Relaxed structures from a DFT study of an O vacancy near the interface of Al2O3 on 4H-SiC(0001)

They can include metastable forms and reference structures, such as a clean host or a free molecule. Learned potentials proposed many of the starting structures, and made any amorphous part.

A periodic cell (Al100C150H8O161Si150), relaxed in HSE06:
569
Lattice="10.6706 11.0892 0 -11.5242 11.0892 0 0.2194 0.2714 24.2736" pbc="T T T"
C -3.37 11.871 0.119
C 7.741 11.881 0.146
C -0.791 3.094 0.237
C -3.802 3.738 0.207
C 4.283 4.452 0.191
C -4.655 6.655 0.197
C -7.722 7.532 0.245
C 0.411 8.203 0.197
C -2.456 8.905 0.25
C -5.555 9.626 0.154
C 5.584 9.625 0.184
C -1.219 14.147 0.246
C -4.213 14.836 0.21
C 3.842 15.52 0.189
C -5.038 17.749 0.221
C 0.01 0.134 0.295
C 3.425 7.513 0.279
C -8.503 10.511 0.295
C 2.577 10.467 0.272
C -0.391 11.166 0.291
C -6.361 12.619 0.335
C 4.737 12.601 0.325
C -0.004 19.275 0.307
C -2.833 20.009 0.259
C 2.214 2.353 0.375
C 1.272 5.239 0.361
C -1.662 5.979 0.423
C 1.78 13.411 0.362
C 0.836 16.309 0.374
C -2.074 17.066 0.44
Si -6.394 6.198 0.747
Si -2.504 2.519 0.799
Si 4.737 6.197 0.778
Si -4.243 8.4 0.769
Si 6.894 8.406 0.792
Si -5.067 11.346 0.799
Si 6.054 11.354 0.811
Si -2.94 13.591 0.8
Si 0.451 1.86 0.895
Si -3.396 5.45 0.881
Si 1.688 7.016 0.859
Si -7.207 9.216 0.902
Si 3.916 9.206 0.905
Si -10.239 9.93 0.853
Si 0.859 9.888 0.881
Si -2.119 10.669 0.857
Si 8.988 10.691 0.897
Si 0.024 12.909 0.89
Si -5.924 14.365 0.854
Si 5.172 14.353 0.855
Si -3.804 16.537 0.912
Si 1.262 18.086 0.9
Si 2.626 4.067 1.005
Si -1.21 7.697 0.983
Si 3.054 12.15 0.985
Si -8.045 12.18 1.014
Si 2.194 15.128 0.994
Si -1.632 18.783 1.033
Si -0.411 4.747 1.056
Si -0.839 15.816 1.065
C -2.509 2.523 2.732
C -6.386 6.229 2.693
C 4.731 6.229 2.713
C -4.214 8.437 2.699
C 6.901 8.439 2.716
C -5.072 11.38 2.722
C 6.031 11.383 2.733
C -2.94 13.604 2.728
C 0.484 1.818 2.79
C -3.384 5.473 2.774
C 1.74 6.97 2.77
C -1.232 7.707 2.838
C -7.225 9.203 2.776
C 3.882 9.204 2.78
C -10.202 9.944 2.76
C 0.903 9.92 2.774
C -2.09 10.663 2.755
C 9.004 10.665 2.784
C 3.034 12.142 2.829
C 0.055 12.886 2.781
C -5.929 14.363 2.758
C 5.164 14.355 2.756
C 2.175 15.11 2.843
C -3.802 16.559 2.796
C 1.31 18.049 2.792
C 2.608 4.034 2.853
C -0.392 4.748 2.888
C -8.061 12.16 2.85
C -0.822 15.824 2.892
C -1.661 18.792 2.873
Si -1.237 1.308 3.401
Si -2.116 4.239 3.428
Si -5.095 4.999 3.378
Si 3.038 5.766 3.417
Si -2.956 7.204 3.395
Si -5.93 7.948 3.353
Si 5.179 7.95 3.362
Si -8.93 8.698 3.404
Si 2.178 8.69 3.41
Si -0.81 9.438 3.415
Si -3.798 10.156 3.371
Si 7.302 10.161 3.392
Si -6.768 10.91 3.415
Si 4.336 10.909 3.417
Si 1.32 11.64 3.419
Si -9.78 11.657 3.425
Si -1.668 12.385 3.393
Si -4.647 13.111 3.367
Si 6.456 13.115 3.37
Si -7.621 13.887 3.445
Si 3.474 13.875 3.433
Si -2.543 15.317 3.438
Si -5.516 16.086 3.396
Si 2.608 16.844 3.418
Si -3.38 18.291 3.423
Si -1.235 20.535 3.427
Si 0.9 3.521 3.468
Si 0.049 6.482 3.459
Si 0.473 14.594 3.462
Si -0.38 17.561 3.473
C -1.233 1.303 5.301
C 0.906 3.514 5.342
C -2.099 4.247 5.316
C -5.086 4.998 5.279
C 3.038 5.746 5.311
C 0.051 6.475 5.335
C -2.949 7.211 5.29
C -5.93 7.947 5.264
C 5.173 7.95 5.273
C -8.921 8.689 5.299
C 2.183 8.687 5.304
C -0.806 9.438 5.303
C -3.796 10.16 5.273
C 7.302 10.16 5.289
C -6.779 10.905 5.301
C 4.321 10.906 5.303
C -9.773 11.646 5.312
C 1.326 11.641 5.306
C -1.662 12.388 5.293
C -4.651 13.116 5.275
C 6.45 13.118 5.277
C -7.629 13.872 5.325
C 3.468 13.865 5.315
C 0.478 14.595 5.335
C -2.527 15.331 5.321
C -5.511 16.086 5.292
C 2.611 16.828 5.308
C -0.378 17.557 5.343
C -3.376 18.298 5.31
C -1.23 20.528 5.312
Si 0.475 1.786 5.942
Si 2.614 4.017 5.944
Si -0.385 4.746 5.945
Si -3.377 5.488 5.918
Si -6.353 6.23 5.919
Si 4.746 6.232 5.927
Si 1.758 6.966 5.947
Si -1.24 7.71 5.925
Si -4.228 8.44 5.911
Si 6.871 8.442 5.926
Si -7.208 9.178 5.917
Si 3.894 9.179 5.923
Si 0.903 9.916 5.931
Si -2.094 10.662 5.915
Si 9.007 10.666 5.923
Si -5.072 11.391 5.912
Si 6.028 11.394 5.918
Si -8.061 12.139 5.927
Si 3.037 12.136 5.924
Si 0.046 12.868 5.936
Si -2.953 13.607 5.926
Si 8.147 13.613 5.928
Si -5.917 14.36 5.923
Si 5.18 14.36 5.914
Si 2.188 15.099 5.936
Si -0.812 15.827 5.946
Si -3.804 16.574 5.929
Si 1.331 18.053 5.942
Si -1.665 18.799 5.932
Si 0.477 21.009 5.936
C 0.482 1.78 7.825
C 2.616 4.009 7.829
C -0.381 4.741 7.828
C -3.363 5.492 7.8
C 4.748 6.229 7.817
C 1.758 6.955 7.832
C -1.235 7.711 7.803
C -4.229 8.44 7.798
C 6.871 8.441 7.813
C -7.211 9.178 7.813
C 3.891 9.179 7.819
C 0.909 9.907 7.815
C -2.093 10.662 7.801
C 9.008 10.664 7.809
C -5.08 11.388 7.797
C 6.021 11.389 7.803
C -8.06 12.137 7.811
C 3.038 12.136 7.806
C 0.053 12.866 7.818
C -2.954 13.609 7.813
C 8.146 13.611 7.817
C -5.912 14.362 7.809
C 5.186 14.362 7.802
C 2.189 15.093 7.819
C -0.808 15.825 7.826
C -3.79 16.579 7.808
C 4.321 17.317 7.807
C 1.332 18.041 7.824
C -1.661 18.8 7.807
C 0.483 20.997 7.818
Si -0.813 3.007 8.438
Si -1.66 5.992 8.444
Si -4.64 6.715 8.447
Si -2.524 8.935 8.435
Si 8.578 8.937 8.443
Si -0.376 11.134 8.433
Si -3.386 11.881 8.438
Si 7.716 11.883 8.445
Si -6.348 12.632 8.425
Si 4.751 12.633 8.421
Si 1.766 13.367 8.443
Si -1.243 14.091 8.433
Si -7.196 15.59 8.442
Si 3.902 15.589 8.432
Si -2.085 17.079 8.443
Si 3.037 18.542 8.448
Si 0.047 19.269 8.449
Si -0.799 22.225 8.438
Si 1.328 5.229 8.465
Si 3.464 7.455 8.456
Si 0.471 8.183 8.453
Si -5.503 9.664 8.452
Si 5.598 9.667 8.462
Si -8.488 10.417 8.455
Si 2.611 10.417 8.451
Si -9.33 13.37 8.451
Si -4.211 14.869 8.454
Si 6.888 14.872 8.451
Si 0.903 16.315 8.455
Si -5.065 17.804 8.458
C -0.822 2.99 10.316
C -1.641 6.007 10.317
C -4.634 6.709 10.328
C 0.481 8.17 10.348
C -2.528 8.941 10.312
C 8.577 8.943 10.321
C -0.37 11.118 10.316
C -3.408 11.874 10.334
C 7.698 11.874 10.345
C -6.347 12.645 10.296
C 4.754 12.644 10.292
C -1.255 14.074 10.31
C -7.192 15.582 10.336
C 3.907 15.579 10.324
C -2.066 17.092 10.311
C -5.057 17.799 10.343
C 3.028 18.533 10.342
C 0.058 19.25 10.339
C -0.791 22.207 10.32
C 1.327 5.209 10.373
C 3.456 7.449 10.353
C -5.515 9.656 10.355
C 5.591 9.659 10.368
C -8.489 10.427 10.363
C 2.612 10.429 10.355
C -9.321 13.373 10.362
C 1.774 13.37 10.351
C -4.199 14.891 10.366
C 6.903 14.893 10.364
C 0.904 16.293 10.358
Si 0.479 1.764 10.9
Si 2.63 4.008 10.949
Si -0.414 4.728 10.947
Si 4.765 6.225 10.944
Si -7.221 9.164 10.95
Si -2.101 10.658 10.901
Si 9.008 10.659 10.915
Si 0.049 12.853 10.896
Si -2.971 13.595 10.897
Si 8.135 13.599 10.899
Si -5.896 14.359 10.915
Si 5.205 14.36 10.906
Si 2.205 15.092 10.934
Si -0.835 15.813 10.931
Si 4.338 17.312 10.933
Si -3.316 5.553 11.03
Si 1.752 6.927 10.966
Si -1.245 7.729 10.96
Si -4.227 8.425 10.991
Si 6.881 8.425 11.002
Si 3.881 9.172 10.955
Si 0.91 9.887 10.955
Si -5.123 11.382 10.973
Si 5.982 11.388 10.979
Si -8.031 12.158 10.968
Si 3.067 12.159 10.953
Si -3.736 16.635 11.03
Si 1.328 18.008 10.959
Si -1.664 18.811 10.956
Si 0.48 20.964 10.955
H 0.506 1.716 12.374
H 4.734 6.2 12.434
H 0.079 12.805 12.37
H 4.308 17.283 12.423
O -0.54 4.653 12.529
O -2.028 10.733 12.536
O -0.948 15.738 12.511
O 2.796 4.02 12.632
O 1.834 6.88 12.628
O -1.361 7.905 12.614
O -4.196 8.294 12.588
O 6.932 8.294 12.601
O -7.344 9.246 12.601
O 3.769 9.267 12.606
O 0.903 9.697 12.601
O 9.114 10.73 12.552
O -5.353 11.419 12.599
O 5.761 11.443 12.613
O -7.88 12.25 12.647
O 3.22 12.251 12.632
O -3.094 13.541 12.56
O 8.027 13.544 12.561
O -5.893 14.291 12.587
O 5.21 14.281 12.576
O 2.375 15.099 12.612
O 1.418 17.955 12.62
O -1.77 18.979 12.61
O 0.447 20.737 12.596
O -3.127 5.733 12.654
O -3.523 16.799 12.656
Al -6.844 10.804 13.467
Al 4.247 10.836 13.472
Al -7.464 14.014 13.547
Al 3.636 13.999 13.528
Al -3.389 18.508 13.546
Al -3.009 7.417 13.552
Al -2.159 15.169 13.646
Al -1.717 4.041 13.676
Al 2.011 8.477 13.671
Al -0.971 9.427 13.691
Al 6.5 13.43 13.735
Al 1.586 19.55 13.675
Al -1.32 20.505 13.686
Al -1.974 12.118 13.757
Al 9.181 12.091 13.78
Al -4.611 13.463 13.768
Al 2.56 5.406 13.941
Al 2.135 16.48 13.922
O -0.735 2.575 14.142
O -1.197 13.684 14.121
O -0.656 11.092 14.428
O 10.511 11.08 14.459
O -3.341 3.747 14.584
O -2.431 8.895 14.62
O -8.396 10.083 14.6
O 2.731 10.106 14.607
O -3.578 12.11 14.603
O 7.561 12.096 14.598
O 4.743 13.043 14.62
O -6.358 13.075 14.641
O -3.766 14.862 14.6
O -2.782 19.982 14.636
O 3.946 4.397 14.735
O 2.867 7.066 14.726
O 3.529 15.458 14.705
O 2.427 18.129 14.733
O 0.472 8.784 14.766
O 0.054 19.819 14.788
Al 1.065 10.975 14.857
O 1.57 12.687 14.889
O 0.851 15.592 14.924
O 1.279 4.518 14.964
Al -9.983 11.004 14.975
O -9.485 12.714 14.962
Al 0.277 13.836 15.05
O -1.738 16.302 15.017
Al 0.731 2.764 15.079
O -1.317 5.158 15.079
O -5.964 10.461 15.119
O -3.447 6.791 15.247
O 5.135 10.519 15.175
O -3.872 17.904 15.227
Al -3.123 5.106 15.728
Al -3.521 16.233 15.727
Al -4.436 11.174 15.778
Al 6.712 11.188 15.79
Al -0.268 16.54 15.944
Al 0.152 5.453 15.989
Al -7.302 9.615 16.071
Al 3.813 9.604 16.079
Al -2.972 8.371 16.23
Al 4.349 12.409 16.212
Al -6.801 12.477 16.234
Al -3.377 19.455 16.214
Al 4.048 15.419 16.384
Al -7.074 15.478 16.425
Al 2.828 7.144 16.483
Al 2.423 18.212 16.494
O -0.117 2.354 16.65
O 0.955 6.88 16.599
Al 0.35 8.6 16.597
O 0.57 10.607 16.616
O -0.592 13.41 16.617
O 0.533 17.943 16.645
Al -0.013 19.682 16.598
O -10.485 10.584 16.722
O -6.573 7.99 16.786
O 4.537 7.993 16.799
O 5.82 15.431 16.757
O -5.282 15.472 16.766
O -8.789 8.829 16.89
O 2.31 8.854 16.866
O -3.773 10.005 16.911
O 7.389 10.002 16.891
O -5.137 12.469 16.888
O 5.999 12.463 16.899
O -7.657 11.135 16.97
O 3.459 11.111 17.051
O 3.634 13.804 17.101
O -7.477 13.869 17.146
O -1.413 8.462 17.152
O 2.854 16.552 17.227
O -2.225 5.031 17.349
O 3.245 5.527 17.275
O -2.534 16.211 17.308
O -1.82 19.437 17.254
Al -0.204 11.969 17.529
O -0.009 15.673 17.534
Al 0.314 0.93 17.59
O 0.354 4.683 17.644
O -3.855 7.434 17.717
Al -4.669 14.028 17.678
Al 6.443 14.026 17.723
Al -1.464 14.63 17.728
O -4.205 18.531 17.684
Al -1.038 3.532 17.77
Al 1.896 10.39 17.867
Al -9.087 10.292 18.088
O -2.983 13.726 18.059
O 8.124 13.689 18.135
Al -5.516 7.801 18.195
Al 5.648 7.752 18.17
Al 1.521 16.02 18.323
Al -2.695 17.714 18.279
Al 1.885 5.132 18.439
Al -2.543 6.433 18.379
O 1.391 12.125 18.372
O -1.434 11.216 18.548
O 9.68 11.174 18.494
O -9.659 12.132 18.465
Al 2.885 13.066 18.525
O 0.562 9.023 18.641
Al -8.239 13.177 18.59
Al -4.047 10.312 18.705
Al 7.1 10.271 18.677
O 0.195 20.123 18.76
O 5.534 9.445 18.872
O -5.614 9.473 18.912
Al -1.232 9.035 18.973
Al -1.622 20.465 18.964
O -0.411 2.546 19.215
O 2.374 3.53 19.221
O 1.998 14.497 19.19
O -0.901 13.723 19.252
O -1.356 7.205 19.422
O 2.682 9.974 19.362
Al -2.369 12.54 19.383
Al 8.763 12.505 19.431
O 5.703 14.539 19.369
O -5.298 14.574 19.353
O -5.92 6.52 19.529
O 5.365 6.46 19.494
Al -7.049 10.424 19.546
O 6.974 11.849 19.54
O -4.148 11.93 19.538
O 4.204 12.221 19.489
O -6.916 12.305 19.498
O -1.381 18.164 19.476
O 8.181 9.21 19.56
O -2.932 9.324 19.615
O 1.687 6.417 19.697
Al 4.303 10.415 19.686
O -3.37 16.751 19.676
O 1.208 17.118 19.654
O -3.122 5.544 19.79
Al 1.778 8.393 19.849
Al -5 16.244 19.888
Al 0.483 18.748 19.899
Al -4.784 5.141 19.969
Al 0.607 13.834 20.104
Al 1.03 2.783 20.162
Al -5.566 13.143 20.42
Al 5.527 13.103 20.461
O 3.394 8.125 20.608
O 2.272 19.15 20.697
O -1.353 20.757 20.817
Al -1.761 6.296 20.944
Al -2.137 17.295 20.876
O -0.91 9.651 20.984
Al 3.7 18.137 21.014
Al 4.448 6.891 21.054
O 9.286 12.145 21.147
O 1.105 12.384 21.052
O -9.911 12.462 21.12
O 0.661 4.157 21.2
O -1.916 12.202 21.199
O -6.773 10.193 21.331
O 0.312 15.13 21.265
Al 1.472 5.798 21.432
Al -2.642 9.191 21.416
Al 8.554 9.17 21.384
O 4.527 10.304 21.447
O 1.371 9.043 21.537
Al -0.38 11.309 21.503
Al 1.188 16.733 21.483
O 3.432 5.486 21.613
O 4.032 13.616 21.619
O -7.031 13.701 21.624
O 3.008 16.55 21.637
O -0.129 18.172 21.598
Al -0.564 22.26 21.587
O -0.139 6.832 21.728
O -2.939 7.41 21.711
O -4.988 16.26 21.74
O -3.141 18.464 21.732
O -4.74 5.093 21.805
O -5.562 7.862 21.82
O 5.783 7.875 21.827
O -4.285 13.438 21.78
O 6.847 13.388 21.773
O -3.933 10.354 21.944
O -1.882 4.695 21.999
Al -8.299 9.415 22.024
O 7.322 10.33 21.977
O -2.211 15.795 21.985
O 0.67 20.887 21.995
Al 3.032 9.313 22.05
Al 2.574 12.519 22.134
Al -8.425 12.589 22.143
Al -5.489 9.601 22.439
Al -3.289 12.007 22.373
Al 7.985 12.002 22.387
Al -3.46 3.936 22.506
Al -4.365 6.781 22.528
Al -0.047 8.515 22.51
Al 5.783 9.597 22.491
Al -3.85 15.043 22.515
Al 3.609 15.136 22.625
Al -7.562 15.187 22.633
Al -4.595 17.882 22.566
Al -0.284 4.209 22.737
Al -0.378 19.645 22.71
Al -0.662 15.198 22.758
O 2.76 10.948 23.045
O -7.727 8.116 23.113
O 3.577 8.054 23.138
O -1.786 9.149 23.124
O -8.173 11.092 23.114
O -2.105 20.233 23.129
O -0.014 0.622 23.193
O 2.649 2.854 23.201
O 1.204 5.275 23.223
O -0.057 11.443 23.153
O 2.209 13.904 23.183
O 0.721 16.364 23.238
H -6.175 12.894 23.516
H 4.945 12.858 23.505
H -1.38 6.294 23.609
H -1.809 17.381 23.624
